Relaxed crystal structures

Ag2SnSeS2 (Cmc21), relaxed in HSE06+D3:
{"group": "Cmc2_1", "cell": {"a": 12.186, "b": 7.137, "c": 6.784}, "sites": [["Ag", "8b", 0.1723, 0.1459, 0], ["Sn", "4a", 0, 0.3281, 0.4619], ["Se", "4a", 0, 0.3306, 0.8438], ["S", "8b", 0.1637, 0.1801, 0.3661]]}

NaGe2N3 (Cmc21), relaxed in HSE06+D3:
{"group": "Cmc2_1", "cell": {"a": 9.801, "b": 5.72, "c": 5.073}, "sites": [["Na", "4a", 0, 0.162, 0], ["Ge", "8b", 0.1679, 0.3427, 0.4677], ["N", "4a", 0, 0.2412, 0.5389], ["N", "8b", 0.2079, 0.3671, 0.1113]]}

Cu2SiS3 (Cmc21), relaxed in HSE06+D3:
{"group": "Cmc2_1", "cell": {"a": 10.828, "b": 6.323, "c": 5.98}, "sites": [["Cu", "8b", 0.1602, 0.1622, 0], ["Si", "4a", 0, 0.3316, 0.4706], ["S", "4a", 0, 0.3476, 0.8408], ["S", "8b", 0.1614, 0.1788, 0.3772]]}

Ag2GeS3 (Cmc21), relaxed in HSE06+D3:
{"group": "Cmc2_1", "cell": {"a": 11.653, "b": 6.98, "c": 6.356}, "sites": [["Ag", "8b", 0.1541, 0.1413, 0], ["Ge", "4a", 0, 0.3437, 0.4731], ["S", "4a", 0, 0.3574, 0.8365], ["S", "8b", 0.1575, 0.2002, 0.3887]]}

KGe2N3 (Cmc21), relaxed in HSE06+D3:
{"group": "Cmc2_1", "cell": {"a": 9.931, "b": 5.892, "c": 5.21}, "sites": [["K", "4a", 0, 0.1543, 0], ["Ge", "8b", 0.1735, 0.3557, 0.4793], ["N", "4a", 0, 0.2985, 0.5129], ["N", "8b", 0.2352, 0.3821, 0.1429]]}

Mg2NbN3 (Cmcm), relaxed in HSE06+D3:
{"group": "Cmcm", "cell": {"a": 10.414, "b": 6.322, "c": 4.294}, "sites": [["Mg", "8g", 0.1713, 0.1588, 0.25], ["Nb", "4c", 0, 0.6752, 0.25], ["N", "4c", 0, 0.3542, 0.25], ["N", "8g", 0.1562, 0.8296, 0.25]]}

Mg2SbN3 (Cmcm), relaxed in HSE06+D3:
{"group": "Cmcm", "cell": {"a": 10.801, "b": 6.176, "c": 4.383}, "sites": [["Mg", "8g", 0.1738, 0.1615, 0.25], ["Sb", "4c", 0, 0.6824, 0.25], ["N", "4c", 0, 0.3556, 0.25], ["N", "8g", 0.1593, 0.826, 0.25]]}

Zn2SbN3 (Cmc21), relaxed in HSE06+D3:
{"group": "Cmc2_1", "cell": {"a": 9.91, "b": 5.705, "c": 5.337}, "sites": [["Zn", "8b", 0.1721, 0.1629, 0], ["Sb", "4a", 0, 0.3218, 0.4903], ["N", "4a", 0, 0.3447, 0.8668], ["N", "8b", 0.1638, 0.1685, 0.3771]]}
